Relaxed structures from a DFT study of Sn on Si's site at the extrinsic stacking fault on (111) in Si (Fd-3m)

They can include metastable forms, forms that only their symmetry keeps from distorting, and reference structures, such as a clean host or a free molecule. Many lattices were held, and may come from another functional. Learned potentials proposed many of the starting structures, and made any amorphous part.

A periodic cell with the fault and a point defect at one site (239 Si and 1 Sn atoms), relaxed in r2SCAN:
240
Lattice="11.54 -6.6626 0 0 13.3252 0 0 0 31.4439" pbc="T T T"
Si 11.539 -6.663 2.338
Si 5.764 -3.329 2.327
Si 9.615 -3.331 2.333
Si 3.846 0 2.333
Si 7.692 0 2.335
Si 11.539 -0.006 2.328
Si 1.923 3.332 2.333
Si 5.774 3.334 2.328
Si 9.615 3.33 2.333
Si 3.845 6.662 2.335
Si 7.691 6.663 2.333
Si 1.922 9.993 2.333
Si 7.686 -4.438 3.106
Si 1.924 -1.112 3.118
Si 5.769 -1.11 3.119
Si 9.615 -1.111 3.119
Si -0.001 2.222 3.118
Si 3.852 2.224 3.106
Si 7.693 2.221 3.119
Si 1.922 5.552 3.119
Si 5.769 5.553 3.119
Si 9.614 5.551 3.118
Si -0.001 8.876 3.106
Si 3.845 8.884 3.119
Si 7.68 -4.435 5.455
Si 11.539 -4.44 5.473
Si 1.923 -1.112 5.473
Si 5.768 -1.109 5.475
Si 9.614 -1.111 5.475
Si 3.857 2.228 5.455
Si 7.693 2.221 5.475
Si 11.538 2.206 5.455
Si 1.923 5.551 5.475
Si 5.769 5.553 5.475
Si 9.614 5.551 5.473
Si 3.844 8.883 5.475
Si 9.598 -5.542 6.233
Si 1.94 1.12 6.232
Si 11.539 4.421 6.233
Si 3.846 -2.221 6.261
Si 7.691 -2.221 6.258
Si 11.539 -2.22 6.261
Si 5.769 1.112 6.258
Si 9.616 1.109 6.259
Si 3.847 4.442 6.258
Si 7.691 4.441 6.261
Si 1.921 7.772 6.258
Si 5.768 7.774 6.258
Si 9.593 -5.54 8.578
Si 3.849 -2.223 8.617
Si 7.694 -2.222 8.615
Si 11.539 -2.217 8.617
Si 1.944 1.123 8.578
Si 5.767 1.11 8.615
Si 9.615 1.112 8.616
Si 3.844 4.441 8.615
Si 7.688 4.439 8.617
Si 11.539 4.415 8.578
Si 1.922 7.775 8.615
Si 5.771 7.772 8.615
Si -0.001 0 9.221
Si 5.772 -3.334 9.405
Si 9.618 -3.329 9.404
Si 3.846 -0.004 9.404
Si 7.692 0 9.398
Si 11.539 0.004 9.405
Si 1.92 3.333 9.404
Si 5.765 3.329 9.405
Si 9.612 3.332 9.404
Si 3.846 6.663 9.398
Si 7.692 6.659 9.403
Si 1.925 9.995 9.404
Si 5.775 -3.335 11.76
Si 9.598 -3.293 11.761
Sn -0.001 -0.001 11.75
Si 3.888 -0.004 11.761
Si 7.692 0 11.752
Si 5.763 3.328 11.76
Si 9.592 3.296 11.762
Si 1.941 3.369 11.762
Si 0 6.668 11.761
Si 3.846 6.662 11.752
Si 7.65 6.658 11.761
Si 1.946 9.958 11.762
Si 5.797 -1.117 12.547
Si 9.607 -1.084 12.547
Si 7.674 2.2 12.547
Si 5.742 5.546 12.547
Si 1.932 5.579 12.547
Si 3.865 8.863 12.547
Si 7.697 -4.445 12.553
Si 2.064 -1.193 12.608
Si 3.842 2.218 12.554
Si -0.001 2.383 12.608
Si 9.475 5.471 12.607
Si -0.001 8.887 12.554
Si 7.696 -4.444 14.929
Si 5.775 -1.112 14.923
Si 9.615 -1.106 14.923
Si 3.845 2.219 14.929
Si 7.69 2.217 14.923
Si 1.925 5.556 14.923
Si 5.766 5.551 14.923
Si 0 8.885 14.929
Si 3.851 8.88 14.923
Si 1.946 -1.125 14.959
Si 0.001 2.247 14.96
Si 9.594 5.538 14.959
Si 5.772 -3.332 15.713
Si 9.609 -3.322 15.728
Si 0 -0.001 15.693
Si 3.859 0.001 15.728
Si 7.693 -0.001 15.716
Si 1.931 3.341 15.729
Si 5.769 3.33 15.713
Si 9.612 3.318 15.729
Si 0 6.663 15.713
Si 3.847 6.662 15.716
Si 7.681 6.664 15.728
Si 1.928 9.981 15.728
Si 5.771 -3.332 18.065
Si 9.612 -3.327 18.075
Si 0.001 -0.001 18.05
Si 3.855 0.002 18.075
Si 7.695 -0.001 18.068
Si 1.931 3.335 18.075
Si 5.771 3.331 18.065
Si 9.617 3.323 18.075
Si 0.001 6.662 18.066
Si 3.848 6.662 18.068
Si 7.688 6.665 18.074
Si 1.926 9.986 18.075
Si 9.618 -5.553 18.847
Si 1.924 1.109 18.848
Si 0.001 11.104 18.848
Si 3.849 -2.222 18.854
Si 7.69 -2.219 18.859
Si 5.775 1.113 18.859
Si 9.618 1.104 18.859
Si 0.001 4.442 18.854
Si 3.853 4.443 18.859
Si 7.694 4.44 18.854
Si 1.924 7.767 18.859
Si 5.767 7.775 18.859
Si 9.619 -5.553 21.222
Si 3.849 -2.222 21.226
Si 7.694 -2.221 21.23
Si 1.924 1.109 21.222
Si 5.773 1.111 21.23
Si 9.619 1.108 21.23
Si 0.002 4.442 21.227
Si 3.85 4.442 21.23
Si 7.694 4.44 21.226
Si 1.925 7.77 21.23
Si 5.77 7.773 21.23
Si 0.002 11.104 21.222
Si 5.772 -3.332 22.017
Si 9.619 -3.333 22.012
Si 0.002 -0.001 22.011
Si 3.848 0 22.012
Si 7.695 -0.001 22.018
Si 1.925 3.33 22.012
Si 5.772 3.331 22.017
Si 9.619 3.331 22.012
Si 0.002 6.661 22.017
Si 3.849 6.662 22.018
Si 7.696 6.662 22.012
Si 1.925 9.994 22.012
Si 5.772 -3.332 24.368
Si 9.618 -3.332 24.364
Si 0.002 -0.001 24.363
Si 3.848 -0.001 24.365
Si 7.695 -0.001 24.368
Si 1.925 3.33 24.365
Si 5.771 3.33 24.368
Si 9.618 3.331 24.365
Si 0.002 6.662 24.368
Si 3.848 6.662 24.368
Si 7.695 6.662 24.364
Si 1.925 9.993 24.365
Si 7.696 -4.443 25.149
Si 1.924 -1.111 25.147
Si 5.771 -1.111 25.149
Si 9.619 -1.112 25.149
Si 0.002 2.219 25.147
Si 3.848 2.22 25.149
Si 7.696 2.22 25.149
Si 1.925 5.551 25.149
Si 5.772 5.552 25.149
Si 9.619 5.552 25.147
Si 0.002 8.884 25.149
Si 3.848 8.883 25.149
Si 7.694 -4.443 27.503
Si 1.923 -1.111 27.501
Si 5.77 -1.111 27.502
Si 9.617 -1.111 27.502
Si 0.001 2.219 27.501
Si 3.847 2.22 27.503
Si 7.694 2.22 27.502
Si 1.924 5.551 27.502
Si 5.771 5.552 27.502
Si 9.618 5.552 27.501
Si 0.001 8.883 27.503
Si 3.847 8.883 27.502
Si 9.618 -5.553 28.286
Si 3.847 -2.221 28.283
Si 7.694 -2.221 28.285
Si 1.924 1.11 28.286
Si 5.771 1.11 28.285
Si 9.618 1.11 28.286
Si 0.001 4.44 28.283
Si 3.848 4.441 28.286
Si 7.695 4.442 28.283
Si 1.924 7.772 28.286
Si 5.771 7.773 28.285
Si 0.001 11.104 28.286
Si 9.617 -5.553 30.641
Si 3.845 -2.22 30.636
Si 7.693 -2.221 30.639
Si 1.923 1.11 30.641
Si 5.77 1.11 30.639
Si 9.616 1.11 30.639
Si 0 4.439 30.636
Si 3.846 4.442 30.639
Si 7.694 4.442 30.636
Si 1.923 7.772 30.639
Si 5.769 7.773 30.639
Si 0 11.104 30.641
Si 5.767 -3.33 31.419
Si 9.616 -3.331 31.423
Si 0 0 31.427
Si 3.847 -0.001 31.423
Si 7.693 0 31.424
Si 1.923 3.331 31.423
Si 5.772 3.333 31.419
Si 9.616 3.331 31.423
Si 0 6.659 31.419
Si 3.846 6.662 31.425
Si 7.693 6.662 31.423
Si 1.924 9.993 31.423

A periodic cell with the fault and a point defect at one site (239 Si and 1 Sn atoms), relaxed in r2SCAN:
240
Lattice="11.54 -6.6626 0 0 13.3252 0 0 0 31.4439" pbc="T T T"
Si 9.591 -3.325 2.336
Si 3.847 -0.163 2.278
Si 0.004 0.002 2.335
Si 7.69 0.001 2.335
Si 11.521 0.018 2.336
Si 9.642 3.338 2.336
Si 1.783 3.412 2.279
Si 5.911 3.412 2.279
Si 3.847 6.658 2.335
Si 7.713 6.681 2.336
Si 1.917 9.967 2.336
Si 5.776 9.968 2.336
Si 7.693 -4.442 3.126
Si 11.498 -4.438 3.123
Si 5.789 -1.149 3.122
Si 9.611 -1.108 3.124
Sn 3.847 2.22 3.125
Si 7.736 2.224 3.122
Si 1.899 5.587 3.122
Si 5.795 5.587 3.122
Si 9.623 5.555 3.124
Si 0 8.883 3.126
Si 3.847 8.877 3.124
Si 1.905 12.175 3.122
Si 7.693 -4.442 5.482
Si 1.926 -1.112 5.482
Si 5.766 -1.112 5.482
Si 9.613 -1.109 5.48
Si 0 2.224 5.482
Si 7.693 2.224 5.482
Si 1.92 5.55 5.482
Si 5.773 5.55 5.482
Si 9.62 5.554 5.48
Si 0 8.883 5.482
Si 3.846 8.879 5.48
Si 3.846 2.221 5.657
Si 9.618 -5.551 6.268
Si 7.691 -2.221 6.268
Si 11.536 -2.219 6.269
Si 1.902 1.098 6.307
Si 5.791 1.098 6.307
Si 9.615 1.111 6.268
Si 7.697 4.444 6.269
Si 3.847 4.466 6.307
Si 1.923 7.771 6.268
Si 5.77 7.771 6.268
Si 0.002 11.105 6.268
Si 3.846 11.1 6.269
Si 3.846 -2.221 8.625
Si 7.694 -2.221 8.625
Si 11.539 -2.22 8.625
Si 9.617 1.11 8.625
Si 7.694 4.442 8.625
Si 11.538 4.442 8.625
Si 1.923 7.774 8.625
Si 5.769 7.774 8.625
Si 9.616 7.772 8.625
Si 1.906 1.101 8.653
Si 5.786 1.101 8.653
Si 3.846 4.461 8.653
Si 5.77 -3.331 9.409
Si 9.616 -3.332 9.409
Si 3.846 -0.002 9.413
Si 7.705 -0.007 9.428
Si 1.921 3.333 9.413
Si 5.771 3.333 9.413
Si 9.616 3.33 9.409
Si 0.001 6.663 9.409
Si 3.846 6.677 9.427
Si 7.692 6.663 9.409
Si 11.528 6.656 9.428
Si 1.922 9.995 9.409
Si 5.77 -3.331 11.763
Si 9.616 -3.331 11.763
Si 3.846 -0.001 11.765
Si 7.699 -0.003 11.775
Si 1.921 3.332 11.765
Si 5.771 3.332 11.765
Si 9.616 3.331 11.763
Si 0 6.663 11.763
Si 3.846 6.67 11.775
Si 7.692 6.663 11.763
Si 11.533 6.659 11.775
Si 1.922 9.995 11.763
Si 3.846 2.221 12.549
Si 7.693 -4.441 12.55
Si 11.538 -4.442 12.552
Si 1.922 -1.111 12.552
Si 5.771 -1.111 12.552
Si 9.621 -1.113 12.557
Si 7.694 2.221 12.552
Si 9.611 5.55 12.557
Si 1.923 5.554 12.552
Si 5.77 5.554 12.552
Si 0 8.884 12.55
Si 3.846 8.89 12.557
Si 7.693 -4.441 14.924
Si 1.923 -1.11 14.925
Si 5.77 -1.11 14.924
Si 9.618 -1.111 14.928
Si -0.001 2.222 14.925
Si 3.847 2.221 14.922
Si 7.694 2.222 14.925
Si 1.923 5.553 14.925
Si 5.77 5.553 14.924
Si 9.614 5.552 14.928
Si 0 8.884 14.923
Si 3.846 8.886 14.928
Si 5.77 -3.33 15.712
Si 9.616 -3.332 15.712
Si -0.001 0 15.711
Si 3.846 0 15.71
Si 7.693 0 15.71
Si 1.923 3.332 15.71
Si 5.77 3.332 15.71
Si 9.616 3.331 15.712
Si 0 6.664 15.712
Si 3.846 6.664 15.71
Si 7.692 6.664 15.712
Si 1.922 9.995 15.712
Si 5.771 -3.331 18.062
Si 9.617 -3.331 18.062
Si 0 0 18.061
Si 3.847 0.001 18.059
Si 7.694 0.001 18.06
Si 1.924 3.332 18.06
Si 5.77 3.332 18.06
Si 9.617 3.331 18.062
Si 0.001 6.663 18.062
Si 3.847 6.663 18.06
Si 7.693 6.663 18.062
Si 1.923 9.995 18.062
Si 9.617 -5.552 18.847
Si 3.847 -2.22 18.847
Si 7.694 -2.22 18.847
Si 1.924 1.111 18.845
Si 5.77 1.111 18.845
Si 9.617 1.111 18.847
Si 0.001 4.442 18.847
Si 3.847 4.442 18.845
Si 7.693 4.442 18.847
Si 1.924 7.774 18.847
Si 5.77 7.774 18.847
Si 0 11.105 18.847
Si 9.617 -5.552 21.219
Si 3.847 -2.22 21.22
Si 7.694 -2.221 21.219
Si 1.925 1.111 21.218
Si 5.77 1.111 21.217
Si 9.618 1.11 21.219
Si 0.001 4.442 21.22
Si 3.847 4.441 21.218
Si 7.694 4.442 21.22
Si 1.924 7.774 21.219
Si 5.771 7.774 21.219
Si 0 11.104 21.219
Si 5.771 -3.331 22.006
Si 9.618 -3.331 22.007
Si 0.002 0.001 22.003
Si 3.848 0.001 22.007
Si 7.693 0.001 22.003
Si 1.925 3.331 22.007
Si 5.77 3.331 22.007
Si 9.617 3.331 22.007
Si 0.001 6.663 22.007
Si 3.848 6.662 22.003
Si 7.694 6.663 22.007
Si 1.924 9.995 22.006
Si 5.771 -3.332 24.358
Si 9.617 -3.331 24.359
Si 0.003 0.001 24.353
Si 3.847 0 24.359
Si 7.691 0.001 24.353
Si 1.925 3.331 24.36
Si 5.77 3.331 24.359
Si 9.618 3.331 24.359
Si 0.001 6.663 24.359
Si 3.847 6.659 24.353
Si 7.694 6.663 24.359
Si 1.924 9.994 24.359
Si 7.694 -4.442 25.142
Si 1.924 -1.11 25.141
Si 5.771 -1.11 25.141
Si 9.613 -1.108 25.135
Si 0.001 2.22 25.141
Si 3.848 2.221 25.145
Si 7.694 2.22 25.141
Si 1.925 5.552 25.141
Si 5.77 5.552 25.141
Si 9.622 5.555 25.135
Si 0.001 8.883 25.142
Si 3.848 8.879 25.135
Si 7.694 -4.442 27.497
Si 1.925 -1.111 27.495
Si 5.77 -1.111 27.495
Si 9.608 -1.106 27.486
Si 0.001 2.222 27.495
Si 3.847 2.221 27.501
Si 7.694 2.221 27.495
Si 1.923 5.551 27.495
Si 5.772 5.551 27.495
Si 9.626 5.557 27.486
Si 0.001 8.883 27.497
Si 3.847 8.873 27.486
Si 9.619 -5.551 28.28
Si 7.692 -2.221 28.28
Si 11.529 -2.214 28.262
Si 1.924 1.11 28.284
Si 5.771 1.11 28.283
Si 9.616 1.111 28.28
Si 3.848 4.442 28.284
Si 7.706 4.448 28.262
Si 1.923 7.771 28.28
Si 5.772 7.771 28.28
Si 0.003 11.104 28.28
Si 3.847 11.091 28.263
Si 9.618 -5.55 30.636
Si 7.691 -2.222 30.636
Si 11.523 -2.211 30.61
Si 1.921 1.109 30.64
Si 5.773 1.109 30.64
Si 9.616 1.112 30.636
Si 3.847 4.445 30.64
Si 7.711 4.451 30.61
Si 1.922 7.771 30.636
Si 5.773 7.771 30.636
Si 0.003 11.103 30.636
Si 3.847 11.084 30.61
Si 9.614 -3.33 31.422
Si 3.847 -0.029 31.388
Si 7.696 -0.002 31.423
Si 11.537 0.001 31.422
Si 1.899 3.345 31.388
Si 5.795 3.345 31.388
Si 9.62 3.333 31.422
Si 3.848 6.665 31.423
Si 7.697 6.664 31.422
Si 11.539 6.661 31.423
Si 1.924 9.99 31.422
Si 5.77 9.99 31.422

A periodic cell with the fault and a point defect at one site (239 Si and 1 Sn atoms), relaxed in r2SCAN:
240
Lattice="11.54 -6.6626 0 0 13.3252 0 0 0 31.4439" pbc="T T T"
Si 5.767 -3.329 2.34
Si 9.613 -3.333 2.342
Si 3.846 0.004 2.342
Si 7.693 0 2.343
Si 1.926 3.329 2.342
Si 5.773 3.334 2.34
Si 9.62 3.33 2.342
Si 0 6.659 2.341
Si 3.846 6.663 2.343
Si 7.693 6.667 2.342
Si 1.92 9.992 2.342
Si -0.001 0 2.517
Si 7.689 -4.439 3.129
Si 5.768 -1.109 3.128
Si 9.616 -1.112 3.129
Si 3.85 2.223 3.129
Si 7.695 2.222 3.129
Si 1.924 5.55 3.129
Si 5.771 5.554 3.128
Si 0 8.879 3.129
Si 3.845 8.885 3.128
Si 1.944 -1.123 3.167
Si 0 2.245 3.167
Si 9.595 5.54 3.167
Si 7.693 -4.44 5.485
Si 1.94 -1.12 5.512
Si 5.77 -1.11 5.485
Si 9.617 -1.109 5.486
Si 0 2.241 5.512
Si 3.847 2.222 5.485
Si 7.693 2.222 5.486
Si 9.6 5.543 5.512
Si 1.923 5.553 5.486
Si 5.77 5.552 5.485
Si 0 8.883 5.485
Si 3.848 8.884 5.485
Si 9.615 -5.551 6.273
Si 3.859 -2.227 6.289
Si 7.694 -2.219 6.269
Si 1.925 1.112 6.273
Si 5.77 1.11 6.269
Si 9.616 1.112 6.27
Si 3.846 4.443 6.269
Si 7.682 4.436 6.289
Si 0 4.456 6.289
Si 1.925 7.774 6.269
Si 5.77 7.773 6.269
Si 0 11.103 6.273
Si 9.616 -5.55 8.627
Si 3.853 -2.224 8.638
Si 7.694 -2.22 8.625
Si 1.925 1.112 8.627
Si 5.77 1.111 8.625
Si 9.617 1.112 8.625
Si 0 4.45 8.639
Si 3.847 4.442 8.625
Si 7.688 4.439 8.638
Si 1.924 7.774 8.625
Si 5.771 7.774 8.625
Si 0.001 11.103 8.627
Si 5.775 -3.333 9.415
Si 9.617 -3.329 9.411
Si 0.001 0.001 9.407
Si 3.848 0.001 9.411
Si 7.694 0.001 9.408
Si 1.924 3.333 9.411
Si 5.766 3.33 9.416
Si 9.617 3.331 9.411
Si 0.001 6.669 9.416
Si 3.847 6.664 9.408
Si 7.693 6.664 9.411
Si 1.925 9.994 9.411
Si 5.773 -3.332 11.766
Si 9.617 -3.33 11.763
Si 0.001 0.001 11.76
Si 3.847 0.001 11.763
Si 7.694 0.001 11.761
Si 1.924 3.332 11.763
Si 5.768 3.331 11.766
Si 9.618 3.332 11.763
Si 0 6.666 11.766
Si 3.847 6.663 11.761
Si 7.694 6.664 11.763
Si 1.924 9.994 11.763
Si 1.924 -1.11 12.548
Si 5.771 -1.11 12.549
Si 9.617 -1.109 12.549
Si 0.001 2.222 12.548
Si 7.694 2.221 12.549
Si 1.924 5.553 12.549
Si 5.77 5.553 12.549
Si 9.617 5.553 12.548
Si 3.848 8.884 12.549
Si 7.695 -4.441 12.552
Si 3.846 2.221 12.552
Si 0.001 8.885 12.552
Si 7.694 -4.441 14.923
Si 1.924 -1.11 14.92
Si 5.771 -1.11 14.921
Si 9.617 -1.11 14.922
Si 0.001 2.221 14.921
Si 3.847 2.221 14.923
Si 7.694 2.221 14.922
Si 1.924 5.553 14.922
Si 5.771 5.553 14.921
Si 9.618 5.553 14.92
Si 0.001 8.884 14.923
Si 3.847 8.884 14.921
Si 5.77 -3.331 15.708
Si 9.617 -3.331 15.708
Si 0.001 0 15.708
Si 3.847 0 15.707
Si 7.694 0 15.708
Si 1.924 3.331 15.708
Si 5.771 3.332 15.708
Si 9.617 3.332 15.708
Si 0.001 6.663 15.708
Si 3.847 6.663 15.708
Si 7.694 6.663 15.707
Si 1.924 9.995 15.707
Si 5.771 -3.331 18.058
Si 9.617 -3.332 18.057
Si 0.001 0 18.058
Si 3.847 0 18.057
Si 7.694 0 18.058
Si 1.924 3.331 18.057
Si 5.77 3.331 18.058
Si 9.618 3.331 18.057
Si 0.001 6.663 18.058
Si 3.847 6.663 18.058
Si 7.695 6.663 18.057
Si 1.923 9.994 18.057
Si 9.618 -5.553 18.844
Si 3.847 -2.221 18.841
Si 7.694 -2.221 18.844
Si 1.924 1.11 18.844
Si 5.77 1.11 18.844
Si 9.617 1.111 18.844
Si 0 4.441 18.841
Si 3.847 4.442 18.844
Si 7.695 4.442 18.841
Si 1.924 7.773 18.844
Si 5.771 7.772 18.843
Si 0.001 11.105 18.845
Si 9.617 -5.553 21.217
Si 3.845 -2.22 21.211
Si 7.694 -2.221 21.216
Si 1.923 1.11 21.217
Si 5.77 1.11 21.216
Si 9.617 1.11 21.216
Si 0 4.439 21.212
Si 3.847 4.441 21.216
Si 7.696 4.442 21.211
Si 1.924 7.772 21.216
Si 5.77 7.772 21.216
Si 0 11.104 21.218
Si 5.767 -3.33 21.997
Si 9.618 -3.332 22.003
Si 0.001 0 22.007
Si 3.847 -0.001 22.003
Si 7.694 0 22.004
Si 1.923 3.331 22.003
Si 5.774 3.333 21.997
Si 9.617 3.332 22.003
Si 0 6.658 21.997
Si 3.847 6.662 22.004
Si 7.694 6.661 22.003
Si 1.924 9.994 22.003
Si 5.761 -3.327 24.346
Si 5.778 3.335 24.346
Si 0 6.652 24.347
Si 9.616 -3.333 24.356
Si 0 -0.001 24.361
Si 3.846 0 24.355
Si 7.693 -0.001 24.357
Si 1.924 3.33 24.355
Si 9.617 3.33 24.356
Si 3.846 6.662 24.357
Si 7.693 6.663 24.355
Si 1.922 9.993 24.355
Si 7.682 -4.436 25.122
Si 1.924 -1.112 25.144
Si 5.769 -1.11 25.14
Si 9.616 -1.113 25.14
Si 0 2.221 25.144
Si 3.858 2.227 25.122
Si 7.695 2.221 25.14
Si 1.924 5.55 25.14
Si 5.771 5.553 25.14
Si 9.616 5.551 25.144
Si 0 8.87 25.122
Si 3.845 8.883 25.14
Si 7.676 -4.432 27.47
Si 1.925 -1.113 27.5
Si 5.769 -1.108 27.496
Si 9.614 -1.113 27.496
Si 0 2.223 27.5
Si 3.864 2.23 27.469
Si 7.695 2.219 27.496
Si 1.925 5.55 27.496
Si 9.614 5.55 27.5
Si 5.77 5.554 27.496
Si 0 8.863 27.469
Si 3.844 8.882 27.496
Si 9.591 -5.539 28.249
Si 1.948 1.124 28.249
Si 0 11.075 28.249
Si 3.849 -2.223 28.282
Si 7.69 -2.22 28.281
Si 5.773 1.112 28.281
Si 9.617 1.106 28.281
Si 0 4.443 28.282
Si 3.85 4.443 28.281
Si 7.691 4.44 28.282
Si 1.923 7.769 28.281
Si 5.767 7.775 28.281
Si 9.475 -5.471 30.583
Si 3.843 -2.219 30.638
Si 7.674 -2.202 30.64
Si 5.795 1.118 30.64
Si 9.61 1.084 30.64
Si 2.063 1.191 30.583
Si 0 4.437 30.638
Si 7.696 4.443 30.638
Si 3.865 4.46 30.64
Si 1.929 7.747 30.64
Si 5.744 7.78 30.64
Si 0 10.941 30.583
Si 5.764 -3.328 31.428
Si 9.592 -3.296 31.426
Sn -0.001 -0.001 31.429
Si 3.889 0.003 31.426
Si 7.693 0 31.43
Si 5.775 3.335 31.428
Si 9.598 3.292 31.426
Si 1.948 3.366 31.426
Si 0 6.656 31.428
Si 3.846 6.663 31.43
Si 7.65 6.666 31.426
Si 1.942 9.955 31.426
